Relaxed structures from a DFT study of Re on Si's site in Si3N4 (P63/m)

They can include metastable forms and reference structures, such as a clean host or a free molecule. Learned potentials proposed many of the starting structures, and made any amorphous part.

A periodic cell (N96ReSi71, charge -1), relaxed in DD-r2SCAN (24.8% exact exchange):
168
Lattice="0 -13.1054 0 11.3496 -6.5527 0 -3.7832 6.5527 11.5686" pbc="T T T"
N 8.579 -15.271 0.724
Si 5.364 -14.624 0.718
Si 9.979 -14.26 0.72
N 5.175 -12.914 0.709
N 1.383 -11.142 0.743
N 8.952 -11.144 0.709
Si 7.367 -10.459 0.686
N 0.003 -8.745 0.731
N 4.795 -8.721 0.725
N 7.565 -8.746 0.713
Si 1.585 -8.071 0.723
Si 9.147 -8.069 0.731
Si 6.191 -7.709 0.725
N 1.403 -6.355 0.718
N 8.955 -6.356 0.746
N 5.153 -4.596 0.721
Si 3.575 -3.897 0.726
N 1.011 -2.165 0.723
N 3.781 -2.191 0.728
Si 2.407 -1.152 0.727
Si -0.201 -10.456 0.761
N 6.564 -10.972 2.097
N 0.014 -4.37 2.149
N 10.334 -17.493 2.198
Si 7.776 -15.765 2.171
N 6.195 -15.076 2.163
N 2.368 -13.317 2.174
N 9.958 -13.312 2.161
Si 5.158 -11.973 2.163
Si 2.206 -11.6 2.184
Si 9.784 -11.594 2.159
N 3.787 -10.928 2.175
Si 3.995 -9.225 2.168
N 2.421 -8.514 2.17
N 9.98 -8.511 2.178
N 6.16 -6.762 2.171
Si 1.376 -5.41 2.163
Si 8.939 -5.407 2.183
Si 5.984 -5.043 2.166
N 2.773 -4.403 2.164
N 7.567 -4.369 2.173
Si 0.208 -2.662 2.17
Si 7.375 -10.491 3.541
N 8.582 -15.261 3.613
Si 5.346 -14.635 3.605
Si 9.982 -14.242 3.618
N 5.091 -12.947 3.581
N 1.36 -11.147 3.622
N 8.973 -11.123 3.584
Si -0.206 -10.426 3.626
N 7.557 -8.755 3.617
N 0.014 -8.724 3.619
N 4.793 -8.732 3.613
Si 1.601 -8.059 3.62
Si 9.141 -8.07 3.627
Si 6.183 -7.713 3.618
N 1.405 -6.348 3.611
N 8.955 -6.345 3.633
N 5.152 -4.565 3.6
Si 3.562 -3.902 3.612
N 1.017 -2.179 3.612
N 3.766 -2.204 3.617
Si 2.405 -1.156 3.618
N 6.502 -11.088 4.811
Si 5.116 -11.981 5.035
N 6.076 -6.721 5.035
Si 5.973 -5.006 5.048
Si 2.17 -11.606 5.072
N 3.741 -10.939 5.07
Si 4.008 -9.255 5.056
N 2.445 -8.5 5.072
N -1.4 -6.747 5.056
Si 1.353 -5.401 5.057
Si 8.952 -5.371 5.062
Si -1.63 -5.017 5.089
N -0.012 -4.369 5.052
N 2.765 -4.403 5.057
N 7.564 -4.353 5.059
Si 0.211 -2.672 5.06
Si 7.773 -2.641 5.061
N 6.188 -1.959 5.057
N -1.341 -1.925 5.06
N 2.355 -0.215 5.065
N -1.02 2.211 5.061
N 8.577 -15.254 6.508
N 5.145 -12.912 6.51
N 1.334 -11.156 6.514
N 8.906 -11.131 6.509
Si -0.223 -10.421 6.517
Re 7.006 -10.219 6.509
N 4.906 -8.835 6.508
N 0.004 -8.719 6.512
N 7.606 -8.428 6.506
Si 1.591 -8.057 6.506
Si -1.377 -7.675 6.509
Si 6.161 -7.602 6.506
N 1.392 -6.346 6.503
N 9.065 -6.268 6.513
N 5.153 -4.563 6.503
Si 3.562 -3.893 6.5
N 1.015 -2.183 6.509
N 3.772 -2.19 6.506
Si 5.356 -1.509 6.508
Si -2.123 -1.43 6.51
Si 2.399 -1.157 6.51
N 2.445 -8.501 7.941
Si 1.353 -5.402 7.948
Si -1.63 -5.016 7.929
N 2.766 -4.403 7.941
Si 5.115 -11.981 7.985
N 3.74 -10.939 7.955
Si 4.007 -9.255 7.96
N -1.401 -6.747 7.962
N 6.078 -6.721 7.977
Si 5.975 -5.007 7.957
N -0.011 -4.369 7.962
N 7.565 -4.354 7.954
Si 0.211 -2.672 7.958
Si 7.773 -2.642 7.955
N 6.188 -1.958 7.96
N -1.341 -1.926 7.961
N 2.355 -0.215 7.956
Si -2.397 1.182 7.964
Si 2.169 1.5 7.956
N -1.02 2.212 7.975
N 6.501 -11.09 8.207
N 7.558 -8.756 9.397
N 0.012 -8.724 9.406
N 4.792 -8.732 9.404
Si 1.599 -8.06 9.392
Si -1.369 -7.688 9.4
Si 6.184 -7.714 9.394
N 1.403 -6.349 9.391
N -2.377 -4.569 9.434
N 5.156 -4.564 9.404
Si 3.565 -3.903 9.383
N 1.018 -2.178 9.405
N 3.767 -2.203 9.393
Si -2.208 -1.518 9.394
Si 5.346 -1.529 9.412
Si 2.406 -1.156 9.403
N -2.39 0.207 9.394
N 5.088 0.16 9.44
N 1.356 1.956 9.408
Si -0.208 2.68 9.414
N -2.767 4.397 9.404
Si 7.375 -10.492 9.475
Si 3.994 -9.223 10.849
N 2.418 -8.518 10.842
N 6.165 -6.764 10.84
Si 1.378 -5.412 10.84
Si 5.99 -5.043 10.836
N 2.777 -4.408 10.822
N 7.572 -4.37 10.836
Si 0.21 -2.664 10.847
Si 7.776 -2.66 10.846
N -1.368 -1.959 10.844
N 2.367 -0.212 10.849
Si -2.408 1.146 10.843
Si 2.2 1.505 10.845
Si 5.154 -11.971 10.858
N 6.561 -10.971 10.92
N 3.782 -10.927 10.855
N -1.396 -6.758 10.856
Si -1.566 -5.04 10.86
N 0.015 -4.37 10.863
N 6.196 -1.966 10.853
N -1.016 2.168 10.85

A periodic cell (N96ReSi71, charge +1, net moment 2 μB), relaxed in r2SCAN:
168
Lattice="0 -13.173 0 11.4081 -6.5865 0 -3.8027 6.5865 11.6245" pbc="T T T"
Si 6.205 -7.746 0.631
N 8.625 -15.343 0.734
Si 5.389 -14.689 0.727
Si 10.036 -14.337 0.739
N 5.207 -12.965 0.728
N 1.375 -11.205 0.726
N 8.987 -11.195 0.745
Si -0.214 -10.516 0.73
Si 7.399 -10.501 0.732
N 0 -8.799 0.735
N 4.819 -8.771 0.704
N 7.599 -8.772 0.745
Si 1.589 -8.113 0.723
Si 9.201 -8.097 0.719
N 1.411 -6.388 0.724
N 8.991 -6.378 0.724
N 5.171 -4.557 0.692
Si 3.573 -3.891 0.712
N 1.034 -2.184 0.716
N 3.796 -2.181 0.728
Si 2.42 -1.144 0.721
N 6.145 -6.7 2.002
Si 6.001 -4.973 2.141
N 10.385 -17.622 2.19
Si 7.82 -15.816 2.188
N 6.227 -15.138 2.184
N 2.393 -13.373 2.176
N 10.025 -13.391 2.185
Si 5.177 -12.023 2.178
Si 2.212 -11.65 2.176
Si 9.841 -11.675 2.178
N 3.807 -10.972 2.179
N 6.593 -11.015 2.184
Si 4.01 -9.259 2.158
N 2.433 -8.556 2.177
N 10.083 -8.526 2.162
Si 1.393 -5.443 2.179
Si 8.954 -5.424 2.165
N 0.014 -4.398 2.179
N 2.789 -4.412 2.175
N 7.605 -4.358 2.186
Si 0.246 -2.689 2.167
N 8.628 -15.327 3.639
Si 5.391 -14.688 3.635
Si 10.045 -14.329 3.643
N 5.208 -12.965 3.635
N 9.009 -11.272 3.64
N 1.379 -11.198 3.627
Si 7.426 -10.626 3.637
Si -0.209 -10.51 3.631
N 7.766 -8.911 3.633
N 0.005 -8.797 3.636
N 4.82 -8.749 3.634
Si 1.597 -8.115 3.635
Si 9.313 -8.116 3.631
Re 6.416 -7.642 3.634
N 1.42 -6.389 3.634
N 8.84 -6.424 3.632
N 5.178 -4.614 3.635
Si 3.583 -3.909 3.633
N 1.035 -2.187 3.628
N 3.804 -2.195 3.632
Si 2.427 -1.151 3.625
Si 5.177 -12.023 5.091
Si 2.212 -11.65 5.078
N 3.807 -10.972 5.085
N 6.594 -11.015 5.09
Si 4.01 -9.259 5.111
N 2.433 -8.556 5.091
N -1.383 -6.805 5.1
Si 1.393 -5.443 5.09
Si 8.955 -5.424 5.099
Si -1.567 -5.089 5.102
Si 6.002 -4.973 5.128
N 0.013 -4.398 5.087
N 2.789 -4.412 5.092
N 7.605 -4.358 5.086
Si 0.245 -2.69 5.089
Si 7.821 -2.642 5.09
N 6.227 -1.965 5.088
N -1.325 -1.94 5.1
N 2.392 -0.2 5.073
N -1.024 2.138 5.071
N 6.145 -6.7 5.266
N 8.625 -15.341 6.545
N 5.207 -12.965 6.541
N 1.374 -11.202 6.526
N 8.987 -11.198 6.536
Si -0.215 -10.514 6.531
Si 7.4 -10.502 6.543
N 0 -8.798 6.536
N 7.599 -8.773 6.522
Si 1.59 -8.113 6.546
Si 9.2 -8.097 6.544
N 1.412 -6.388 6.545
N 8.99 -6.378 6.54
N 1.033 -2.185 6.539
N 3.796 -2.181 6.535
Si 5.39 -1.516 6.544
Si 2.419 -1.145 6.525
N 4.82 -8.771 6.565
Si -1.372 -7.749 6.551
Si 6.205 -7.746 6.636
N 5.171 -4.557 6.577
Si 3.573 -3.891 6.554
Si 5.181 -12.016 7.992
N 3.798 -10.979 7.996
N 6.586 -10.994 7.991
Si 4.003 -9.266 8.015
N 2.423 -8.559 8.001
N -1.406 -6.791 7.995
Si 1.378 -5.434 7.996
Si -1.593 -5.068 7.995
Si 6.006 -5.051 8.02
N -0.004 -4.393 7.988
N 2.776 -4.406 8.002
N 7.6 -4.386 7.995
Si 0.208 -2.679 7.984
Si 7.812 -2.669 7.994
N -1.378 -1.968 7.988
N 6.228 -1.964 7.993
N 2.384 -0.198 7.969
Si -2.431 1.158 7.998
Si 2.205 1.524 7.98
N -1.025 2.17 7.983
N 6.182 -6.78 8.053
Si 7.391 -10.499 9.448
N -0.006 -8.779 9.446
N 7.599 -8.782 9.448
Si -1.386 -7.739 9.447
N 1.409 -6.38 9.45
N -2.432 -4.613 9.443
N 1.014 -2.179 9.432
N 3.796 -2.19 9.444
Si -2.217 -1.519 9.443
Si 5.39 -1.515 9.443
Si 2.412 -1.153 9.405
N -2.4 0.204 9.445
N 5.207 0.208 9.443
N 1.368 1.983 9.426
Si -0.219 2.679 9.436
N -2.787 4.412 9.444
N 4.818 -8.766 9.463
Si 1.586 -8.104 9.451
Si 6.217 -7.742 9.486
N 5.171 -4.605 9.469
Si 3.585 -3.907 9.454
N 2.378 -0.193 10.84
Si 5.175 -12.014 10.892
N 3.796 -10.974 10.903
N 6.583 -11.004 10.901
Si 4.006 -9.258 10.911
N 2.425 -8.551 10.904
N -1.416 -6.787 10.895
N 6.198 -6.789 10.926
Si 1.379 -5.43 10.9
Si -1.596 -5.066 10.894
Si 6.013 -5.064 10.913
N -0.004 -4.394 10.894
N 2.781 -4.405 10.909
N 7.603 -4.391 10.902
Si 0.2 -2.681 10.878
Si 7.817 -2.675 10.894
N -1.381 -1.975 10.892
N 6.229 -1.965 10.898
Si -2.425 1.153 10.898
Si 2.201 1.535 10.874
N -1.028 2.179 10.889

A periodic cell (N96ReSi71, net moment 1 μB), relaxed in r2SCAN:
168
Lattice="0 -13.173 0 11.4081 -6.5865 0 -3.8027 6.5865 11.6245" pbc="T T T"
N 8.625 -15.35 0.728
Si 5.393 -14.7 0.72
Si 10.03 -14.332 0.726
N 5.205 -12.979 0.711
N 1.386 -11.202 0.747
N 8.991 -11.202 0.714
Si 7.402 -10.508 0.682
N 0.003 -8.788 0.736
N 4.821 -8.766 0.726
N 7.604 -8.789 0.717
Si 1.594 -8.11 0.73
Si 9.196 -8.111 0.734
Si 6.222 -7.746 0.724
N 1.409 -6.386 0.723
N 9.005 -6.389 0.749
N 5.178 -4.618 0.723
Si 3.593 -3.916 0.728
N 1.017 -2.176 0.73
N 3.802 -2.202 0.73
Si 2.421 -1.159 0.733
Si -0.203 -10.506 0.773
N 6.59 -11.018 2.107
N 10.387 -17.584 2.212
Si 7.817 -15.847 2.181
N 6.229 -15.151 2.173
N 2.385 -13.385 2.186
N 10.008 -13.381 2.174
Si 5.182 -12.033 2.165
Si 2.215 -11.66 2.195
Si 9.831 -11.657 2.166
N 3.806 -10.984 2.186
Si 4.016 -9.271 2.175
N 2.435 -8.557 2.182
N 10.031 -8.557 2.188
N 6.189 -6.793 2.177
Si 1.383 -5.436 2.175
Si 8.984 -5.433 2.194
Si 6.013 -5.064 2.175
N 0.009 -4.393 2.168
N 2.785 -4.422 2.175
N 7.606 -4.391 2.183
Si 0.209 -2.676 2.181
Si 7.418 -10.515 3.53
N 8.628 -15.342 3.631
Si 5.379 -14.713 3.621
Si 10.036 -14.323 3.633
N 5.15 -13.004 3.602
N 1.369 -11.206 3.642
N 9.001 -11.194 3.606
Si -0.207 -10.487 3.649
N 0.016 -8.775 3.641
N 4.823 -8.777 3.629
N 7.599 -8.786 3.63
Si 1.609 -8.101 3.637
Si 9.194 -8.102 3.639
Si 6.213 -7.743 3.627
N 1.411 -6.381 3.631
N 5.176 -4.592 3.619
Si 3.58 -3.919 3.628
N 1.017 -2.184 3.634
N 3.789 -2.21 3.635
Si 2.416 -1.162 3.636
N 9.003 -6.377 3.65
N 6.523 -11.08 4.849
Si 5.134 -12.049 5.057
Si 2.183 -11.667 5.096
N 3.768 -10.996 5.093
Si 4.024 -9.298 5.075
N 2.462 -8.541 5.097
N -1.407 -6.789 5.08
N 6.123 -6.758 5.063
Si 1.365 -5.43 5.082
Si 8.992 -5.404 5.088
Si -1.623 -5.061 5.097
Si 6.004 -5.029 5.072
N -0.016 -4.393 5.083
N 2.776 -4.419 5.081
N 7.603 -4.377 5.085
Si 0.207 -2.683 5.085
Si 7.817 -2.658 5.085
N -1.366 -1.951 5.088
N 6.224 -1.97 5.081
N 2.379 -0.214 5.091
N -1.024 2.207 5.092
N 8.623 -15.335 6.54
N 5.212 -12.971 6.541
N 1.348 -11.212 6.545
N 8.946 -11.227 6.541
Si -0.221 -10.481 6.55
Re 7.091 -10.371 6.541
N 4.946 -8.898 6.539
N 0.007 -8.769 6.543
N 7.615 -8.555 6.538
Si 1.599 -8.099 6.538
Si 9.258 -8.04 6.542
Si -1.38 -7.725 6.541
Si 6.184 -7.638 6.537
N 1.4 -6.379 6.533
N 9.067 -6.325 6.545
N 5.177 -4.591 6.534
Si 3.58 -3.91 6.53
N 1.014 -2.187 6.541
N 3.796 -2.196 6.537
Si 5.391 -1.525 6.539
Si 2.411 -1.163 6.541
Si 5.133 -12.049 8.025
N 3.767 -10.996 7.993
Si 4.024 -9.298 8.003
N 2.462 -8.542 7.978
N -1.407 -6.789 8.002
N 6.125 -6.759 8.011
Si 1.364 -5.431 7.985
Si -1.623 -5.061 7.985
Si 6.006 -5.03 7.995
N -0.016 -4.393 7.994
N 2.776 -4.42 7.978
N 7.604 -4.377 7.992
Si 0.207 -2.683 7.995
Si 7.817 -2.658 7.996
N -1.366 -1.951 7.997
N 6.225 -1.969 7.999
N 2.378 -0.214 7.993
Si -2.415 1.183 8.003
Si 2.181 1.507 7.995
N -1.024 2.207 8.008
N 6.522 -11.081 8.232
N 0.014 -8.775 9.447
N 4.823 -8.777 9.449
N 7.6 -8.787 9.448
Si 1.607 -8.102 9.437
Si -1.374 -7.736 9.45
Si 6.213 -7.744 9.448
N 1.409 -6.383 9.434
N 5.179 -4.592 9.447
Si 3.583 -3.919 9.427
N 1.017 -2.184 9.446
N 3.789 -2.21 9.438
Si -2.213 -1.516 9.447
Si 2.417 -1.162 9.447
N -2.401 0.21 9.442
N -2.407 -4.607 9.477
Si 5.38 -1.539 9.457
N 5.148 0.17 9.481
N 1.366 1.966 9.45
Si -0.21 2.687 9.457
N -2.78 4.418 9.451
Si 7.418 -10.515 9.55
Si 5.179 -12.031 10.918
N 3.802 -10.983 10.903
Si 4.014 -9.269 10.903
N 2.433 -8.56 10.892
N -1.403 -6.795 10.909
N 6.194 -6.794 10.896
Si 1.382 -5.44 10.889
Si -1.578 -5.071 10.917
Si 6.019 -5.065 10.89
N 0.009 -4.393 10.909
N 2.786 -4.426 10.871
N 7.609 -4.391 10.892
Si 0.21 -2.678 10.898
Si 7.817 -2.673 10.901
N -1.375 -1.97 10.898
N 6.23 -1.976 10.906
N 2.383 -0.211 10.898
Si -2.421 1.155 10.899
Si 2.21 1.514 10.898
N -1.021 2.178 10.902
N 6.589 -11.017 10.974

A periodic cell (N96ReSi71, charge -1), relaxed in r2SCAN:
168
Lattice="0 -13.173 0 11.4081 -6.5865 0 -3.8027 6.5865 11.6245" pbc="T T T"
N 8.623 -15.349 0.728
Si 5.392 -14.698 0.722
Si 10.03 -14.333 0.723
N 5.203 -12.98 0.714
N 1.39 -11.199 0.747
N 8.998 -11.202 0.712
Si 7.406 -10.512 0.69
N 0.003 -8.79 0.734
N 4.82 -8.766 0.729
N 7.605 -8.791 0.717
Si 1.594 -8.113 0.727
Si 9.195 -8.109 0.734
Si 6.223 -7.748 0.729
N 1.411 -6.388 0.721
N 9.002 -6.388 0.747
N 5.178 -4.62 0.725
Si 3.594 -3.917 0.729
N 1.016 -2.176 0.726
N 3.8 -2.202 0.731
Si 2.42 -1.157 0.731
Si -0.202 -10.511 0.764
N 6.598 -11.028 2.109
N 10.387 -17.584 2.208
Si 7.815 -15.846 2.181
N 6.227 -15.152 2.175
N 2.379 -13.385 2.184
N 10.008 -13.38 2.171
Si 5.185 -12.034 2.176
Si 2.217 -11.659 2.194
Si 9.835 -11.654 2.168
N 3.807 -10.985 2.186
Si 4.016 -9.272 2.179
N 2.434 -8.557 2.181
N 10.033 -8.554 2.187
N 6.191 -6.797 2.182
Si 1.384 -5.437 2.174
Si 8.985 -5.435 2.192
Si 6.014 -5.069 2.177
N 0.015 -4.392 2.159
N 2.788 -4.426 2.175
N 7.606 -4.391 2.184
Si 0.21 -2.676 2.18
N 8.626 -15.339 3.63
Si 5.374 -14.708 3.624
Si 10.032 -14.315 3.636
N 5.121 -13.011 3.602
N 1.366 -11.205 3.639
N 9.022 -11.178 3.6
Si -0.207 -10.481 3.643
Si 7.418 -10.544 3.558
N 0.012 -8.769 3.636
N 4.818 -8.777 3.631
N 7.597 -8.8 3.634
Si 1.607 -8.101 3.637
Si 9.189 -8.11 3.644
Si 6.215 -7.754 3.637
N 1.411 -6.38 3.629
N 9.002 -6.378 3.65
N 5.178 -4.59 3.618
Si 3.581 -3.922 3.629
N 1.023 -2.19 3.63
N 3.786 -2.214 3.635
Si 2.418 -1.161 3.635
N 6.546 -11.151 4.836
Si 5.146 -12.037 5.067
Si 2.182 -11.665 5.096
N 3.76 -10.994 5.094
Si 4.025 -9.301 5.08
N 2.456 -8.542 5.096
N -1.411 -6.781 5.081
N 6.109 -6.757 5.06
Si 1.359 -5.429 5.082
Si 8.997 -5.399 5.086
Si -1.64 -5.042 5.112
Si 6.004 -5.034 5.073
N -0.013 -4.392 5.079
N 2.779 -4.427 5.081
N 7.603 -4.377 5.084
Si 0.213 -2.686 5.084
Si 7.812 -2.656 5.085
N 6.22 -1.97 5.081
N -1.346 -1.935 5.084
N 2.366 -0.216 5.09
N -1.026 2.221 5.086
N 8.62 -15.333 6.54
N 5.172 -12.983 6.541
N 1.34 -11.214 6.545
N 8.943 -11.185 6.54
Si -0.224 -10.475 6.549
Re 7.04 -10.274 6.54
N 4.927 -8.879 6.54
N 0.002 -8.764 6.543
N 7.646 -8.478 6.538
Si 1.597 -8.098 6.538
Si -1.386 -7.716 6.54
Si 6.191 -7.647 6.537
N 1.398 -6.379 6.534
N 9.109 -6.304 6.544
N 5.178 -4.589 6.534
Si 3.58 -3.915 6.531
N 1.021 -2.193 6.54
N 3.791 -2.203 6.537
Si 5.383 -1.52 6.54
Si -2.132 -1.439 6.542
Si 2.411 -1.163 6.542
Si 5.144 -12.037 8.016
N 3.759 -10.994 7.994
Si 4.024 -9.301 7.999
N 2.455 -8.543 7.98
N -1.412 -6.78 8
N 6.11 -6.758 8.015
Si 1.359 -5.43 7.987
Si -1.64 -5.042 7.969
Si 6.005 -5.035 7.995
N -0.013 -4.392 7.998
N 2.779 -4.427 7.98
N 7.604 -4.377 7.992
Si 0.213 -2.686 7.997
Si 7.812 -2.656 7.994
N 6.22 -1.969 7.998
N -1.346 -1.935 7.999
N 2.366 -0.215 7.994
Si -2.41 1.187 8.002
Si 2.18 1.508 7.994
N -1.025 2.221 8.013
N 6.546 -11.152 8.244
N 4.817 -8.778 9.449
N 7.598 -8.801 9.442
Si 1.606 -8.101 9.438
Si 6.215 -7.755 9.439
Si -1.378 -7.727 9.445
N 1.409 -6.382 9.438
N 5.182 -4.589 9.448
Si 3.584 -3.923 9.429
N 3.787 -2.214 9.438
Si -2.218 -1.526 9.44
Si 2.419 -1.162 9.448
N -2.401 0.208 9.44
N -2.782 4.42 9.449
Si 7.417 -10.545 9.521
N 0.01 -8.769 9.451
N -2.386 -4.59 9.481
N 1.024 -2.189 9.451
Si 5.375 -1.534 9.456
N 5.118 0.163 9.482
N 1.362 1.966 9.453
Si -0.21 2.693 9.459
Si 5.182 -12.032 10.908
N 3.801 -10.983 10.907
Si 4.014 -9.271 10.901
N 2.43 -8.561 10.894
N -1.404 -6.792 10.908
N 6.196 -6.799 10.892
Si 1.386 -5.439 10.894
Si -1.573 -5.066 10.914
Si 6.02 -5.07 10.888
N 0.016 -4.392 10.916
N 2.792 -4.431 10.875
N 7.611 -4.392 10.888
Si 0.212 -2.677 10.9
Si 7.815 -2.673 10.898
N -1.373 -1.968 10.897
N 6.229 -1.975 10.905
N 2.378 -0.213 10.902
Si -2.421 1.152 10.896
Si 2.211 1.512 10.898
N -1.021 2.179 10.903
N 6.595 -11.027 10.971
